Relaxed structures from a DFT study of these cases:
- the reaction Zn* + F* + Hdmae(g) → Zn(dmae)* + HF(g) (dmae = 2-dimethylaminoethoxide) at a top Zn atom (originally bonded to 4 F and 1 O) on fluorinated wurtzite ZnO(10-10), with 11.9 F per nm²
- the reaction Zn(dmae)* + F* → Zn vacancy + ZnF(dmae)(g) (dmae = 2-dimethylaminoethoxide) at a top Zn atom (originally bonded to 4 F and 1 O) on fluorinated wurtzite ZnO(10-10), with 11.9 F per nm²
- the reaction Zn* + 2 F* → Zn vacancy + ZnF2(g) at a top Zn atom (originally bonded to 4 F and 1 O) on fluorinated wurtzite ZnO(10-10), with 11.9 F per nm²
- the reaction Zn* + 2 F* + Hdmae(g) → Zn vacancy + ZnF(dmae)(g) + HF(g) (dmae = 2-dimethylaminoethoxide) at a top Zn atom (originally bonded to 4 F and 1 O) on fluorinated wurtzite ZnO(10-10), with 11.9 F per nm²
- a top Zn atom (originally bonded to 4 F and 1 O) carrying 1 dmae (the surface has 1 F fewer; dmae = 2-dimethylaminoethoxide) on fluorinated wurtzite ZnO(10-10), with 11.9 F per nm²

They can include metastable forms and reference structures, such as a clean host or a free molecule. Learned potentials proposed many of the starting structures, and made any amorphous part.

A slab (C4F31H10NO49Zn64), relaxed in r2SCAN+rVV10 with the first 72 atoms held:
159
Lattice="12.232 0 0 -5.4269 10.9622 0 0 0 32.5" pbc="T T F"
F 7.604 2.604 6
F 3.189 5.344 6
F -1.225 8.085 6
F 6.592 10.825 6
F 5.708 0.108 6.566
F 1.293 2.848 6.566
F 9.11 5.589 6.566
F 4.696 8.329 6.566
Zn 0.763 1.065 7.164
Zn 8.58 3.806 7.164
Zn 4.166 6.546 7.164
Zn -0.249 9.287 7.164
Zn 6.806 1.475 7.353
Zn 2.391 4.216 7.353
Zn -2.023 6.957 7.353
Zn 5.794 9.697 7.353
O 2.419 0.333 7.753
O 10.237 3.073 7.753
O 5.822 5.814 7.753
O 1.407 8.554 7.753
F 8.484 0.379 7.923
F 4.069 3.119 7.923
F -0.345 5.86 7.923
F 7.472 8.6 7.923
O 11.643 0.29 8.563
Zn 10.093 1.431 8.645
O 7.228 3.031 8.563
Zn 5.678 4.171 8.645
O 2.813 5.771 8.563
Zn 1.264 6.912 8.645
O -1.601 8.512 8.563
Zn -3.151 9.652 8.645
Zn 3.641 1.34 8.679
Zn -0.774 4.081 8.679
Zn 7.043 6.822 8.679
Zn 2.629 9.562 8.679
F 5.519 0.695 8.988
F 1.105 3.436 8.988
F 8.922 6.176 8.988
F 4.507 8.917 8.988
Zn 12.2 0.006 10.413
Zn 7.785 2.747 10.413
Zn 3.371 5.487 10.413
Zn -1.044 8.228 10.413
O 9.46 1.704 10.505
O 5.045 4.444 10.505
O 0.63 7.185 10.505
O -3.784 9.925 10.505
O 3.331 1.725 10.573
O -1.083 4.466 10.573
O 6.734 7.206 10.573
O 2.319 9.947 10.573
Zn 6.114 0.017 10.766
Zn 1.699 2.757 10.766
Zn -2.716 5.498 10.766
Zn 5.102 8.238 10.766
Zn 9.171 0.023 11.44
Zn 10.832 2.724 11.447
Zn 4.756 2.763 11.44
Zn 0.342 5.504 11.44
Zn 6.417 5.465 11.447
Zn -4.073 8.244 11.44
Zn 2.002 8.205 11.447
Zn -2.412 10.946 11.447
O 0.27 1.677 11.48
O 6.446 1.766 11.519
O 8.087 4.417 11.48
O 2.031 4.507 11.519
O -2.384 7.247 11.519
O 3.673 7.158 11.48
O -0.742 9.898 11.48
O 5.433 9.988 11.519
O 2.485 0.309 13.341
O 8.654 0.363 13.315
Zn 0.803 1.347 13.349
O 10.287 3.018 13.311
O 4.246 3.128 13.307
Zn 8.629 4.074 13.347
O -0.209 5.815 13.288
O 5.887 5.794 13.339
Zn 4.204 6.824 13.344
O 7.648 8.619 13.311
Zn 6.996 1.415 13.375
Zn 2.574 4.159 13.374
Zn -1.836 6.906 13.384
O 1.467 8.496 13.357
Zn -0.216 9.546 13.351
Zn 5.975 9.647 13.375
Zn 3.938 1.368 14.048
Zn 7.339 6.859 14.043
Zn -0.538 4.104 14.101
Zn 2.87 9.599 14.104
O 5.576 0.333 14.224
O 1.14 3.104 14.22
O 8.969 5.821 14.224
O 4.534 8.576 14.229
O 11.675 0.352 14.332
O 7.269 3.082 14.332
O 2.852 5.835 14.344
O -1.567 8.569 14.341
Zn 9.986 1.378 14.397
Zn 5.593 4.113 14.393
Zn 1.13 6.807 14.39
Zn -3.235 9.596 14.416
F 3.338 2.011 15.838
F 6.77 7.502 15.846
F -1.375 4.268 15.89
F 2.344 10.25 15.925
Zn 1.474 2.737 16.103
Zn 9.253 5.461 16.126
O 0.303 6.807 16.103
Zn 4.888 8.219 16.088
Zn 0.463 10.91 16.122
Zn 0.102 0.119 16.179
O 9.437 1.698 16.237
Zn 7.887 2.847 16.2
O 5.021 4.399 16.228
Zn 3.473 5.574 16.178
Zn -0.89 8.246 16.221
O -3.802 9.907 16.261
F 6.284 1.744 16.897
F -2.597 7.23 16.909
F 5.342 9.969 16.91
F 2.006 4.436 16.979
O -0.789 9.92 17.039
O 0.257 1.756 17.067
O 7.982 4.504 17.074
O 3.919 7.103 17.188
Zn 4.611 2.857 17.43
Zn 9.156 0.214 17.473
Zn 10.846 2.626 17.521
Zn 8.012 8.347 17.457
Zn 6.312 5.269 17.582
Zn 0.38 5.67 17.593
Zn -2.439 10.677 17.61
F 3.564 1.473 18.277
F 6.886 7.02 18.315
F -0.728 4.311 18.35
F 2.881 9.787 18.458
Zn 2.852 7.821 18.562
F 9.937 1.428 18.792
F 5.318 4.068 18.8
F -3.406 9.479 18.821
O 1.284 6.695 18.961
H 4.101 5.621 20.148
H 5.346 6.87 20.139
H 1.946 5.207 20.251
C 1.409 6.165 20.274
N 3.412 7.592 20.533
C 4.436 6.534 20.637
H 0.419 5.973 20.701
H 4.837 9.13 20.656
H 3.182 9.627 21.024
C 2.135 7.17 21.154
H 1.515 8.065 21.25
C 3.913 8.832 21.15
H 4.655 6.32 21.69
H 2.314 6.758 22.155
H 4.112 8.675 22.217

A slab (C4F31H10NO49Zn64), relaxed in r2SCAN+rVV10 with the first 72 atoms held:
159
Lattice="12.232 0 0 -5.4269 10.9622 0 0 0 32.5" pbc="T T F"
F 7.604 2.604 6
F 3.189 5.344 6
F -1.225 8.085 6
F 6.592 10.825 6
F 5.708 0.108 6.566
F 1.293 2.848 6.566
F 9.11 5.589 6.566
F 4.696 8.329 6.566
Zn 0.763 1.065 7.164
Zn 8.58 3.806 7.164
Zn 4.166 6.546 7.164
Zn -0.249 9.287 7.164
Zn 6.806 1.475 7.353
Zn 2.391 4.216 7.353
Zn -2.023 6.957 7.353
Zn 5.794 9.697 7.353
O 2.419 0.333 7.753
O 10.237 3.073 7.753
O 5.822 5.814 7.753
O 1.407 8.554 7.753
F 8.484 0.379 7.923
F 4.069 3.119 7.923
F -0.345 5.86 7.923
F 7.472 8.6 7.923
O 11.643 0.29 8.563
Zn 10.093 1.431 8.645
O 7.228 3.031 8.563
Zn 5.678 4.171 8.645
O 2.813 5.771 8.563
Zn 1.264 6.912 8.645
O -1.601 8.512 8.563
Zn -3.151 9.652 8.645
Zn 3.641 1.34 8.679
Zn -0.774 4.081 8.679
Zn 7.043 6.822 8.679
Zn 2.629 9.562 8.679
F 5.519 0.695 8.988
F 1.105 3.436 8.988
F 8.922 6.176 8.988
F 4.507 8.917 8.988
Zn 12.2 0.006 10.413
Zn 7.785 2.747 10.413
Zn 3.371 5.487 10.413
Zn -1.044 8.228 10.413
O 9.46 1.704 10.505
O 5.045 4.444 10.505
O 0.63 7.185 10.505
O -3.784 9.925 10.505
O 3.331 1.725 10.573
O -1.083 4.466 10.573
O 6.734 7.206 10.573
O 2.319 9.947 10.573
Zn 6.114 0.017 10.766
Zn 1.699 2.757 10.766
Zn -2.716 5.498 10.766
Zn 5.102 8.238 10.766
Zn 9.171 0.023 11.44
Zn 10.832 2.724 11.447
Zn 4.756 2.763 11.44
Zn 0.342 5.504 11.44
Zn 6.417 5.465 11.447
Zn -4.073 8.244 11.44
Zn 2.002 8.205 11.447
Zn -2.412 10.946 11.447
O 0.27 1.677 11.48
O 6.446 1.766 11.519
O 8.087 4.417 11.48
O 2.031 4.507 11.519
O -2.384 7.247 11.519
O 3.673 7.158 11.48
O -0.742 9.898 11.48
O 5.433 9.988 11.519
O 2.487 0.312 13.341
O 8.615 0.329 13.282
Zn 0.803 1.341 13.343
O 4.247 3.14 13.31
O -0.182 5.841 13.317
O 5.892 5.798 13.343
O 1.455 8.494 13.313
O 7.653 8.607 13.31
Zn -0.201 9.555 13.347
Zn 6.995 1.428 13.386
O 10.29 3.012 13.352
Zn 8.613 4.071 13.354
Zn 2.577 4.17 13.37
Zn 4.207 6.831 13.351
Zn -1.838 6.896 13.377
Zn 5.98 9.639 13.374
Zn 3.939 1.38 14.042
Zn -0.536 4.111 14.099
Zn 7.349 6.847 14.06
Zn 2.862 9.584 14.099
O 5.567 0.34 14.225
O 1.135 3.098 14.21
O 8.987 5.81 14.246
O 4.542 8.589 14.221
O 11.683 0.352 14.344
O 7.254 3.097 14.336
O 2.846 5.833 14.334
O -1.564 8.565 14.332
Zn 9.961 1.322 14.379
Zn 5.589 4.124 14.418
Zn 1.153 6.851 14.397
Zn -3.239 9.598 14.401
F 3.365 2.036 15.841
F 6.751 7.519 15.842
F -1.065 4.678 15.942
F 2.016 9.72 15.892
O 9.076 1.301 16.06
Zn 1.494 2.764 16.07
Zn 9.312 5.415 16.147
Zn 4.886 8.227 16.102
Zn 0.431 10.947 16.124
Zn 0.081 0.108 16.183
Zn 7.93 2.771 16.216
Zn 3.483 5.604 16.189
O 0.597 7.159 16.237
Zn -0.938 8.326 16.193
O -3.801 9.895 16.241
O 5.016 4.435 16.261
F 6.22 1.756 16.908
F 1.913 4.505 16.931
F -2.539 7.223 16.906
O 8.031 4.438 17.042
F 5.401 9.941 16.977
O 0.458 1.681 17.145
O 3.665 7.247 17.062
O -0.824 9.974 17.081
Zn 8.02 8.348 17.446
Zn 4.602 2.871 17.454
Zn 0.266 5.73 17.504
Zn 2.028 8.128 17.508
Zn 9.207 0.186 17.556
Zn 6.382 5.197 17.609
Zn -2.491 10.731 17.599
F 3.483 1.531 18.305
F 6.982 6.948 18.276
F 2.698 9.818 18.347
Zn -0.553 2.516 18.476
O -0.69 4.505 18.62
F 10.12 1.364 18.793
F 5.4 4.01 18.821
F 1.13 6.972 18.798
F -3.497 9.554 18.816
H 1.658 3.938 19.924
C -0.758 4.892 19.999
H 2.14 2.253 20.145
H -1.648 5.507 20.165
H 0.114 5.497 20.257
N 0.09 2.612 20.428
C 1.495 3.044 20.526
H 0.538 0.587 20.75
H 10.385 3.226 20.847
C -0.844 3.659 20.893
H 11.087 1.042 21.072
C -0.109 1.358 21.171
H 1.759 3.263 21.567
H -0.635 3.939 21.934
H 0.138 1.495 22.231

A slab (C4F31H10NO49Zn64), relaxed in r2SCAN+rVV10 with the first 72 atoms held:
159
Lattice="12.232 0 0 -5.4269 10.9622 0 0 0 32.5" pbc="T T F"
F 7.604 2.604 6
F 3.189 5.344 6
F -1.225 8.085 6
F 6.592 10.825 6
F 5.708 0.108 6.566
F 1.293 2.848 6.566
F 9.11 5.589 6.566
F 4.696 8.329 6.566
Zn 0.763 1.065 7.164
Zn 8.58 3.806 7.164
Zn 4.166 6.546 7.164
Zn -0.249 9.287 7.164
Zn 6.806 1.475 7.353
Zn 2.391 4.216 7.353
Zn -2.023 6.957 7.353
Zn 5.794 9.697 7.353
O 2.419 0.333 7.753
O 10.237 3.073 7.753
O 5.822 5.814 7.753
O 1.407 8.554 7.753
F 8.484 0.379 7.923
F 4.069 3.119 7.923
F -0.345 5.86 7.923
F 7.472 8.6 7.923
O 11.643 0.29 8.563
Zn 10.093 1.431 8.645
O 7.228 3.031 8.563
Zn 5.678 4.171 8.645
O 2.813 5.771 8.563
Zn 1.264 6.912 8.645
O -1.601 8.512 8.563
Zn -3.151 9.652 8.645
Zn 3.641 1.34 8.679
Zn -0.774 4.081 8.679
Zn 7.043 6.822 8.679
Zn 2.629 9.562 8.679
F 5.519 0.695 8.988
F 1.105 3.436 8.988
F 8.922 6.176 8.988
F 4.507 8.917 8.988
Zn 12.2 0.006 10.413
Zn 7.785 2.747 10.413
Zn 3.371 5.487 10.413
Zn -1.044 8.228 10.413
O 9.46 1.704 10.505
O 5.045 4.444 10.505
O 0.63 7.185 10.505
O -3.784 9.925 10.505
O 3.331 1.725 10.573
O -1.083 4.466 10.573
O 6.734 7.206 10.573
O 2.319 9.947 10.573
Zn 6.114 0.017 10.766
Zn 1.699 2.757 10.766
Zn -2.716 5.498 10.766
Zn 5.102 8.238 10.766
Zn 9.171 0.023 11.44
Zn 10.832 2.724 11.447
Zn 4.756 2.763 11.44
Zn 0.342 5.504 11.44
Zn 6.417 5.465 11.447
Zn -4.073 8.244 11.44
Zn 2.002 8.205 11.447
Zn -2.412 10.946 11.447
O 0.27 1.677 11.48
O 6.446 1.766 11.519
O 8.087 4.417 11.48
O 2.031 4.507 11.519
O -2.384 7.247 11.519
O 3.673 7.158 11.48
O -0.742 9.898 11.48
O 5.433 9.988 11.519
O 2.49 0.292 13.346
O 8.636 0.353 13.331
Zn 0.807 1.323 13.342
O 10.263 3.006 13.305
O 4.261 3.145 13.304
O -0.201 5.84 13.307
O 5.906 5.81 13.341
Zn 4.222 6.841 13.346
O 1.442 8.477 13.323
O 7.667 8.615 13.32
Zn 6.989 1.425 13.37
Zn 8.62 4.098 13.361
Zn 2.591 4.173 13.366
Zn -1.861 6.896 13.393
Zn -0.223 9.534 13.352
Zn 5.988 9.64 13.38
Zn 3.915 1.393 14.03
Zn -0.517 4.078 14.007
Zn 7.345 6.867 14.089
Zn 2.862 9.565 14.056
O 5.55 0.348 14.192
O 1.154 3.092 14.169
O 4.541 8.592 14.226
O 11.679 0.349 14.34
O 7.248 3.095 14.323
O 2.87 5.838 14.319
O 8.967 5.819 14.285
Zn 9.989 1.36 14.398
Zn 5.581 4.147 14.406
Zn 1.151 6.805 14.405
O -1.554 8.547 14.375
Zn -3.226 9.59 14.443
F 3.335 2.083 15.817
F -1.288 4.34 15.792
F 6.705 7.575 15.852
F 2.062 9.847 15.866
Zn 1.455 2.805 16.07
Zn 4.84 8.284 16.133
Zn 0.367 10.952 16.08
Zn 0.108 0.174 16.203
O 9.41 1.681 16.233
Zn 7.864 2.83 16.172
O 5.019 4.475 16.246
Zn 9.32 5.433 16.212
Zn 3.485 5.661 16.186
O 0.604 7.002 16.248
Zn -0.882 8.217 16.245
O -3.818 9.932 16.276
F 6.234 1.763 16.849
F 1.993 4.502 16.9
F -2.588 7.254 16.89
F 5.341 10.028 16.947
O 0.194 1.858 17.02
O 8.018 4.452 17.098
O 3.574 7.319 17.071
O -0.794 9.914 17.05
Zn 10.805 2.812 17.431
Zn 4.57 2.885 17.402
Zn 1.964 8.279 17.454
Zn 7.982 8.354 17.454
Zn 9.242 0.321 17.615
Zn 6.36 5.204 17.632
Zn -2.435 10.643 17.649
Zn 0.45 5.783 17.828
F 3.526 1.479 18.244
O -1.113 4.59 18.271
F 6.901 6.975 18.278
F 2.705 9.958 18.311
F 0.66 7.66 18.708
F 10.024 1.599 18.814
F 5.29 4.041 18.803
F -3.438 9.464 18.831
H 0.866 3.029 19.122
H 2.546 3.54 19.325
C 1.539 3.637 19.725
C -1.263 4.513 19.696
N 1.148 5.058 19.703
H 3.13 5.758 19.757
H -1.272 3.464 20.004
H -2.224 4.948 19.989
C 2.216 5.845 20.347
C -0.138 5.263 20.406
H -0.325 6.339 20.406
H 1.917 6.888 20.402
H 1.544 3.262 20.755
H -0.067 4.923 21.448
H 2.412 5.461 21.355

A slab (C4F31H10NO49Zn64), relaxed in r2SCAN+rVV10 with the first 72 atoms held:
159
Lattice="12.232 0 0 -5.4269 10.9622 0 0 0 32.5" pbc="T T F"
F 7.604 2.604 6
F 3.189 5.344 6
F -1.225 8.085 6
F 6.592 10.825 6
F 5.708 0.108 6.566
F 1.293 2.848 6.566
F 9.11 5.589 6.566
F 4.696 8.329 6.566
Zn 0.763 1.065 7.164
Zn 8.58 3.806 7.164
Zn 4.166 6.546 7.164
Zn -0.249 9.287 7.164
Zn 6.806 1.475 7.353
Zn 2.391 4.216 7.353
Zn -2.023 6.957 7.353
Zn 5.794 9.697 7.353
O 2.419 0.333 7.753
O 10.237 3.073 7.753
O 5.822 5.814 7.753
O 1.407 8.554 7.753
F 8.484 0.379 7.923
F 4.069 3.119 7.923
F -0.345 5.86 7.923
F 7.472 8.6 7.923
O 11.643 0.29 8.563
Zn 10.093 1.431 8.645
O 7.228 3.031 8.563
Zn 5.678 4.171 8.645
O 2.813 5.771 8.563
Zn 1.264 6.912 8.645
O -1.601 8.512 8.563
Zn -3.151 9.652 8.645
Zn 3.641 1.34 8.679
Zn -0.774 4.081 8.679
Zn 7.043 6.822 8.679
Zn 2.629 9.562 8.679
F 5.519 0.695 8.988
F 1.105 3.436 8.988
F 8.922 6.176 8.988
F 4.507 8.917 8.988
Zn 12.2 0.006 10.413
Zn 7.785 2.747 10.413
Zn 3.371 5.487 10.413
Zn -1.044 8.228 10.413
O 9.46 1.704 10.505
O 5.045 4.444 10.505
O 0.63 7.185 10.505
O -3.784 9.925 10.505
O 3.331 1.725 10.573
O -1.083 4.466 10.573
O 6.734 7.206 10.573
O 2.319 9.947 10.573
Zn 6.114 0.017 10.766
Zn 1.699 2.757 10.766
Zn -2.716 5.498 10.766
Zn 5.102 8.238 10.766
Zn 9.171 0.023 11.44
Zn 10.832 2.724 11.447
Zn 4.756 2.763 11.44
Zn 0.342 5.504 11.44
Zn 6.417 5.465 11.447
Zn -4.073 8.244 11.44
Zn 2.002 8.205 11.447
Zn -2.412 10.946 11.447
O 0.27 1.677 11.48
O 6.446 1.766 11.519
O 8.087 4.417 11.48
O 2.031 4.507 11.519
O -2.384 7.247 11.519
O 3.673 7.158 11.48
O -0.742 9.898 11.48
O 5.433 9.988 11.519
O 2.482 0.288 13.34
O 8.653 0.394 13.311
Zn 0.808 1.315 13.341
O 10.266 3.045 13.325
O 4.254 3.055 13.335
O 5.895 5.777 13.321
O -0.19 5.879 13.298
Zn 4.226 6.814 13.346
O 7.649 8.559 13.3
Zn -0.216 9.557 13.332
Zn 6.99 1.451 13.364
Zn 2.617 4.13 13.369
Zn 8.601 4.115 13.358
Zn -1.88 6.892 13.38
O 1.466 8.506 13.351
Zn 6.021 9.643 13.384
Zn -0.485 4.093 13.963
Zn 2.941 9.582 13.989
O 5.587 0.346 14.177
Zn 3.862 1.341 14.242
O 1.151 3.084 14.182
Zn 7.284 6.873 14.154
O 4.576 8.564 14.216
O 11.672 0.361 14.336
O 7.24 3.114 14.331
O 2.863 5.811 14.329
O 8.952 5.839 14.286
O -1.562 8.559 14.347
Zn 10.003 1.37 14.397
Zn 5.54 4.138 14.403
Zn 1.176 6.81 14.384
Zn -3.259 9.608 14.454
F -1.04 4.654 15.777
F 2.37 10.097 15.845
F 3.375 2.477 15.922
F -1.919 10.928 15.937
F 6.415 7.036 15.955
Zn 0.46 10.918 16.009
Zn 1.436 2.762 16.083
Zn -0.913 8.275 16.127
Zn 4.823 8.261 16.135
O -4.315 9.45 16.056
Zn 0.108 0.056 16.224
O 9.421 1.693 16.245
Zn 7.881 2.857 16.162
O 5.045 4.573 16.245
Zn 9.361 5.398 16.158
Zn 3.457 5.685 16.219
O 0.614 7.069 16.264
F 6.278 1.744 16.811
F 1.879 4.526 16.949
O 0.218 1.746 17.017
F -2.399 7.177 16.953
O 3.413 7.399 17.022
F 5.22 10.01 16.955
O 8.08 4.466 17.105
Zn 1.822 8.481 17.211
O -0.026 9.577 17.276
Zn 4.726 3.008 17.431
Zn 0.201 5.585 17.431
Zn 9.113 0.244 17.547
Zn 10.789 2.569 17.501
Zn 6.444 5.366 17.51
Zn -4.084 8.322 17.505
Zn -1.605 10.607 17.882
O -1.153 4.363 18.205
F 4.009 1.469 18.401
F 7.177 6.997 18.423
F 2.603 9.92 18.393
F -2.863 9.417 18.642
F 5.43 4.214 18.791
F 9.941 1.418 18.854
H 2.129 7.461 19.379
H 0.46 8.129 19.353
N 0.594 6.025 19.463
C -1.391 4.554 19.591
H 2.516 5.18 19.59
H -1.366 6.706 19.643
H 1.195 4.009 19.694
H 9.763 4.586 19.785
C 1.115 7.363 19.776
C 1.519 5.004 19.994
C -0.769 5.872 20.026
H -0.977 3.718 20.168
H 1.169 7.522 20.86
H 1.561 5.059 21.088
H -0.741 5.944 21.121

A molecule (C4FH10NOZn), relaxed in r2SCAN+rVV10:
18
C4FH10NOZn
Zn -1.764 0.401 0.973
F -2.159 -0.307 2.531
O -1.919 1.409 -0.521
C -0.77 1.358 -1.316
C -0.03 0.024 -1.174
N 0.141 -0.314 0.252
C 0.389 -1.741 0.462
C 1.201 0.484 0.875
H -1.042 1.473 -2.373
H -0.085 2.189 -1.078
H 0.939 0.041 -1.693
H -0.646 -0.764 -1.616
H 1.339 -2.054 0.011
H -0.42 -2.322 0.02
H 0.417 -1.946 1.532
H 1.234 0.267 1.943
H 2.179 0.256 0.433
H 0.996 1.546 0.74
